Relaxed structures: YRu4P12

In YRu4P12, a fraction x of the P atoms was replaced by As. Every composition used one cell of 17 atoms with 12 of these sites, and the atoms and the lattice relaxed.

YRu4P12 (Im-3), relaxed in PBEsol (VASP):
{"group": "Im-3", "cell": {"a": 8.001}, "sites": [["P", "24g", 0, 0.3566, 0.1437], ["Ru", "8c", 0.25, 0.25, 0.25], ["Y", "2a", 0, 0, 0]]}

YRu4As2P10 (P1), relaxed in PBEsol (VASP):
17
Lattice="-4.0205 4.0521 4.0521 4.016 -4.0547 4.0502 4.0226 4.0568 -4.0547" pbc="T T T"
Ru 2.02 2.024 -2.021
P 2.797 4.054 -1.176
Y 7.951 0.088 -0.035
P 2.864 1.229 -0.002
P 5.167 1.155 -0.004
P 2.869 4.052 1.146
P 0.004 2.885 1.159
P 0.005 5.203 1.158
Ru 6.015 1.995 1.979
Ru 2.047 2.073 2.009
Ru 2.025 5.998 2.057
P 4.019 -1.176 2.888
As 1.162 -0.006 2.892
P 4.02 1.158 2.889
As -1.151 2.884 4.053
P 1.236 2.884 4.05
P 1.157 -0.008 5.28

YRu4As6P6 (R-3), relaxed in PBEsol (VASP):
{"group": "R-3", "cell": {"a": 11.646, "c": 7.157}, "sites": [["As", "18f", 0.0465, 0.4517, 0.8107], ["P", "18f", 0.0139, 0.8341, 0.3306], ["Ru", "3b", 0, 0, 0.5], ["Ru", "9d", 0, 0.5, 0.5], ["Y", "3a", 0, 0, 0]]}

YRu4As10P2 (P1), relaxed in PBEsol (VASP):
17
Lattice="-4.2319 4.1771 4.1962 4.2126 -4.1839 4.1839 4.2529 4.205 -4.2031" pbc="T T T"
P 2.994 4.207 -1.298
As 5.489 1.241 -0.025
As 2.935 1.28 -0.012
As 3.004 4.203 1.196
As 0.024 2.911 1.253
As 0.035 5.458 1.254
Ru 6.381 -1.979 2.028
Ru -2.058 2.032 2.103
Ru 2.127 2.146 2.147
As 4.244 -1.259 2.915
As 1.223 0.013 2.93
As 4.257 1.277 2.913
As -1.207 2.939 4.186
P 1.283 2.93 4.178
Y 3.946 4.077 4.268
As 1.276 0.009 5.482
Ru -2.102 2.092 6.279

YRu4As12 (Im-3), relaxed in PBEsol (VASP):
{"group": "Im-3", "cell": {"a": 8.48}, "sites": [["As", "24g", 0, 0.3482, 0.1499], ["Ru", "8c", 0.25, 0.25, 0.25], ["Y", "2a", 0, 0, 0]]}
